Relaxed structures from a DFT study of Si on N's site in Si3N4 (P63/m)

They can include metastable forms, forms that only their symmetry keeps from distorting, and reference structures, such as a clean host or a free molecule. Many lattices were held, and may come from another functional. Learned potentials proposed many of the starting structures, and made any amorphous part.

A supercell with the defect (47 N and 37 Si atoms, charge +2, net moment 1 μB), relaxed in r2SCAN:
84
Lattice="3.8027 -6.5865 -5.8122 3.8027 6.5865 -5.8122 7.6055 0 5.8122" pbc="T T T"
N 6.179 -1.996 -9.442
N 9.769 -0.066 -9.399
N 6.608 2.176 -9.412
Si 5.38 -1.53 -7.982
Si 9.928 -1.112 -8.046
Si 7.393 2.671 -7.94
N 10.068 -0.252 -6.588
Si 9.88 1.477 -6.567
Si 7.804 -2.644 -6.532
N 6.225 -1.959 -6.53
Si 5.135 1.106 -6.545
N 6.597 2.039 -6.536
N 11.409 -2.201 -5.171
N 5.185 -4.528 -5.087
Si 3.579 -3.895 -5.069
N 8.613 -2.137 -5.091
Si 5.383 -1.538 -5.074
Si 12.991 -1.525 -5.097
Si 10.036 -1.163 -5.098
N 5.141 0.172 -5.089
N 12.857 0.194 -5.09
N 9.05 1.737 -5.095
Si 7.438 2.244 -5.071
N 4.659 4.466 -5.093
Si 5.886 5.659 -5.067
N 3.794 -2.193 -5.033
Si 7.592 4.367 -4.503
Si 5.986 -4.934 -3.612
N 10.396 -4.358 -3.631
N 7.601 -4.348 -3.637
Si 7.816 -2.628 -3.631
N 6.217 -1.95 -3.605
N 10.062 -0.254 -3.622
N 2.378 -0.215 -3.606
Si 5.091 1.077 -3.623
Si 12.83 1.128 -3.627
Si 9.89 1.448 -3.625
N 6.591 1.928 -3.603
N 3.777 2.18 -3.64
N 11.446 2.171 -3.636
Si 3.94 3.887 -3.626
N 7.597 4.389 -2.612
Si 11.2 -3.894 -2.17
N 8.655 -2.187 -2.189
Si 10.048 -1.169 -2.165
N 12.794 0.182 -2.188
N 9.014 1.965 -2.205
Si 7.412 2.566 -2.233
N 4.804 4.389 -2.2
Si 9.259 5.126 -2.222
N 5.212 -4.512 -2.126
N 11.411 -2.2 -2.142
Si 5.386 -1.521 -2.145
Si 2.411 -1.138 -2.136
N 5.117 0.186 -2.139
N 3.791 -2.191 -2.002
Si 5.172 1.224 -0.764
N 6.595 2.228 -0.772
Si 11.57 3.883 -0.751
N 9.974 4.587 -0.772
Si 9.019 -5.438 -0.716
N 7.639 -4.407 -0.728
N 10.402 -4.412 -0.718
Si 7.893 -2.71 -0.74
N 6.341 -1.91 -0.74
N 9.992 -0.213 -0.718
N 2.272 -0.124 -0.736
Si 9.808 1.501 -0.723
Si 2.192 1.605 -0.736
N 3.796 2.231 -0.725
N 11.393 2.18 -0.728
N 8.668 -2.205 0.725
Si 5.808 -1.278 0.722
Si 10.041 -1.145 0.743
N 5.328 0.336 0.72
N 8.961 1.947 0.717
Si 7.4 2.68 0.712
Si 7.927 -2.73 2.192
N 6.403 -1.874 2.203
Si 5.191 1.246 2.197
Si 9.785 1.51 2.18
N 5.205 0.23 3.611
N 8.978 2.013 3.618
N 8.667 -2.225 3.666

A supercell with the defect (47 N and 37 Si atoms, charge +2, net moment 1 μB), relaxed in HSE06:
84
Lattice="3.8027 -6.5865 -5.8122 3.8027 6.5865 -5.8122 7.6055 0 5.8122" pbc="T T T"
N 6.18 -1.995 -9.444
N 9.773 -0.065 -9.4
N 6.605 2.178 -9.413
Si 5.38 -1.532 -7.983
Si 9.928 -1.111 -8.047
Si 7.389 2.673 -7.941
N 10.066 -0.251 -6.589
Si 9.878 1.478 -6.568
Si 7.805 -2.645 -6.532
N 6.224 -1.963 -6.531
Si 5.134 1.106 -6.544
N 6.594 2.043 -6.535
N 11.409 -2.2 -5.175
N 5.182 -4.531 -5.086
Si 3.576 -3.895 -5.07
N 8.614 -2.139 -5.091
Si 5.383 -1.54 -5.075
Si 12.991 -1.526 -5.098
Si 10.037 -1.162 -5.099
N 5.144 0.171 -5.088
N 12.854 0.194 -5.089
N 9.049 1.737 -5.096
Si 7.437 2.244 -5.071
N 4.664 4.465 -5.094
Si 5.888 5.66 -5.067
N 3.793 -2.192 -5.032
Si 7.591 4.365 -4.49
Si 5.984 -4.932 -3.611
N 10.396 -4.36 -3.633
N 7.601 -4.348 -3.637
Si 7.818 -2.63 -3.631
N 6.217 -1.954 -3.606
N 10.061 -0.254 -3.623
N 2.381 -0.213 -3.606
Si 5.091 1.076 -3.622
Si 12.828 1.127 -3.626
Si 9.889 1.448 -3.625
N 6.587 1.935 -3.604
N 3.777 2.18 -3.639
N 11.446 2.171 -3.636
Si 3.941 3.887 -3.628
N 7.596 4.389 -2.611
Si 11.198 -3.894 -2.171
N 8.656 -2.186 -2.188
Si 10.049 -1.168 -2.165
N 12.795 0.181 -2.186
N 9.012 1.964 -2.205
Si 7.41 2.566 -2.234
N 4.803 4.391 -2.2
Si 9.258 5.125 -2.222
N 5.208 -4.513 -2.126
N 11.41 -2.2 -2.142
Si 5.385 -1.524 -2.145
Si 2.414 -1.136 -2.137
N 5.121 0.184 -2.139
N 3.791 -2.191 -2
Si 5.172 1.222 -0.765
N 6.594 2.226 -0.772
Si 11.572 3.884 -0.75
N 9.975 4.588 -0.773
Si 9.017 -5.439 -0.716
N 7.639 -4.408 -0.729
N 10.399 -4.41 -0.719
Si 7.895 -2.712 -0.74
N 6.339 -1.915 -0.739
N 9.993 -0.211 -0.719
N 2.278 -0.123 -0.735
Si 9.808 1.503 -0.723
Si 2.192 1.606 -0.735
N 3.797 2.231 -0.725
N 11.393 2.181 -0.728
N 8.664 -2.199 0.727
Si 5.825 -1.272 0.721
Si 10.042 -1.142 0.742
N 5.326 0.333 0.72
N 8.961 1.949 0.718
Si 7.399 2.681 0.711
Si 7.929 -2.731 2.194
N 6.397 -1.882 2.201
Si 5.19 1.245 2.197
Si 9.785 1.513 2.181
N 5.206 0.229 3.611
N 8.976 2.013 3.619
N 8.667 -2.221 3.666

A supercell with the defect (47 N and 37 Si atoms, charge +2, net moment 1 μB), relaxed in PBEsol:
84
Lattice="3.8027 -6.5865 -5.8122 3.8027 6.5865 -5.8122 7.6055 0 5.8122" pbc="T T T"
N 6.189 -2.008 -9.442
N 9.768 -0.048 -9.395
N 6.592 2.175 -9.412
Si 5.388 -1.547 -7.981
Si 9.946 -1.104 -8.049
Si 7.372 2.676 -7.939
N 10.077 -0.239 -6.588
Si 9.873 1.491 -6.57
Si 7.825 -2.647 -6.533
N 6.237 -1.971 -6.531
Si 5.12 1.09 -6.545
N 6.58 2.031 -6.539
N 11.409 -2.2 -5.176
N 5.174 -4.514 -5.088
Si 3.559 -3.893 -5.069
N 8.627 -2.132 -5.091
Si 5.391 -1.556 -5.074
Si 12.998 -1.541 -5.096
Si 10.046 -1.148 -5.098
N 5.136 0.156 -5.089
N 12.855 0.18 -5.089
N 9.039 1.743 -5.096
Si 7.419 2.241 -5.071
N 4.67 4.473 -5.094
Si 5.893 5.677 -5.066
N 3.794 -2.192 -5.027
Si 7.591 4.371 -4.516
Si 5.978 -4.912 -3.611
N 10.381 -4.361 -3.632
N 7.601 -4.348 -3.639
Si 7.834 -2.631 -3.632
N 6.227 -1.964 -3.605
N 2.385 -0.2 -3.604
N 10.07 -0.24 -3.621
Si 5.077 1.06 -3.621
Si 12.819 1.114 -3.627
Si 9.883 1.465 -3.624
N 6.575 1.924 -3.601
N 3.777 2.179 -3.641
N 11.447 2.171 -3.638
Si 3.958 3.885 -3.626
N 7.597 4.389 -2.617
Si 11.182 -3.894 -2.17
N 8.673 -2.186 -2.19
Si 10.059 -1.154 -2.163
N 12.787 0.166 -2.189
N 9.006 1.983 -2.206
Si 7.396 2.579 -2.235
N 4.824 4.387 -2.201
Si 9.259 5.106 -2.225
N 5.202 -4.49 -2.124
N 11.411 -2.2 -2.136
Si 5.393 -1.543 -2.142
Si 2.425 -1.122 -2.134
N 5.107 0.167 -2.138
N 3.791 -2.191 -1.983
Si 5.165 1.209 -0.764
N 6.58 2.227 -0.772
Si 11.585 3.882 -0.753
N 9.981 4.574 -0.771
Si 9.007 -5.454 -0.718
N 7.639 -4.409 -0.728
N 10.386 -4.416 -0.719
Si 7.913 -2.714 -0.74
N 6.357 -1.923 -0.743
N 9.996 -0.197 -0.719
N 2.273 -0.105 -0.738
Si 9.8 1.519 -0.724
Si 2.187 1.626 -0.737
N 3.798 2.231 -0.725
N 11.392 2.181 -0.728
N 8.685 -2.201 0.725
Si 5.811 -1.301 0.724
Si 10.052 -1.128 0.743
N 5.325 0.321 0.72
N 8.95 1.958 0.717
Si 7.383 2.682 0.711
Si 7.949 -2.733 2.193
N 6.419 -1.885 2.208
Si 5.18 1.23 2.197
Si 9.779 1.527 2.18
N 5.195 0.214 3.61
N 8.969 2.028 3.616
N 8.689 -2.225 3.668

A supercell with the defect (47 N and 37 Si atoms, charge +2, net moment 1 μB), relaxed in RPBE:
84
Lattice="3.8027 -6.5865 -5.8122 3.8027 6.5865 -5.8122 7.6055 0 5.8122" pbc="T T T"
N 6.189 -2.005 -9.443
N 9.755 -0.049 -9.396
N 6.598 2.172 -9.411
Si 5.388 -1.544 -7.982
Si 9.941 -1.104 -8.05
Si 7.376 2.675 -7.938
N 10.073 -0.24 -6.589
Si 9.874 1.49 -6.57
Si 7.821 -2.645 -6.533
N 6.237 -1.965 -6.531
Si 5.124 1.092 -6.546
N 6.585 2.029 -6.539
N 11.409 -2.2 -5.178
N 5.176 -4.515 -5.088
Si 3.563 -3.894 -5.069
N 8.622 -2.129 -5.091
Si 5.391 -1.553 -5.074
Si 12.998 -1.539 -5.097
Si 10.044 -1.149 -5.099
N 5.137 0.158 -5.09
N 12.861 0.182 -5.089
N 9.04 1.746 -5.096
Si 7.422 2.245 -5.071
N 4.671 4.47 -5.094
Si 5.893 5.674 -5.066
N 3.794 -2.192 -5.025
Si 7.591 4.373 -4.519
Si 5.977 -4.914 -3.611
N 10.385 -4.363 -3.632
N 7.601 -4.349 -3.639
Si 7.831 -2.63 -3.632
N 6.227 -1.957 -3.604
N 2.378 -0.203 -3.604
N 10.066 -0.241 -3.622
Si 5.08 1.061 -3.622
Si 12.822 1.116 -3.627
Si 9.883 1.463 -3.624
N 6.582 1.917 -3.602
N 3.778 2.179 -3.642
N 11.447 2.171 -3.638
Si 3.956 3.886 -3.626
N 7.597 4.39 -2.614
Si 11.185 -3.895 -2.171
N 8.668 -2.183 -2.191
Si 10.056 -1.156 -2.164
N 12.792 0.169 -2.189
N 9.007 1.98 -2.206
Si 7.398 2.575 -2.236
N 4.821 4.387 -2.201
Si 9.26 5.11 -2.225
N 5.204 -4.491 -2.124
N 11.411 -2.2 -2.138
Si 5.392 -1.539 -2.142
Si 2.422 -1.124 -2.133
N 5.109 0.17 -2.138
N 3.79 -2.191 -1.978
Si 5.166 1.21 -0.764
N 6.583 2.225 -0.772
Si 11.583 3.882 -0.752
N 9.981 4.577 -0.772
Si 9.011 -5.453 -0.717
N 7.64 -4.408 -0.727
N 10.392 -4.42 -0.719
Si 7.91 -2.713 -0.74
N 6.356 -1.918 -0.743
N 9.989 -0.2 -0.719
N 2.267 -0.107 -0.738
Si 9.8 1.516 -0.724
Si 2.186 1.623 -0.736
N 3.798 2.231 -0.724
N 11.392 2.18 -0.728
N 8.682 -2.201 0.724
Si 5.808 -1.299 0.724
Si 10.049 -1.13 0.743
N 5.323 0.321 0.72
N 8.949 1.952 0.717
Si 7.385 2.681 0.711
Si 7.947 -2.732 2.193
N 6.422 -1.877 2.208
Si 5.182 1.231 2.197
Si 9.779 1.523 2.18
N 5.198 0.216 3.611
N 8.969 2.024 3.616
N 8.686 -2.226 3.668
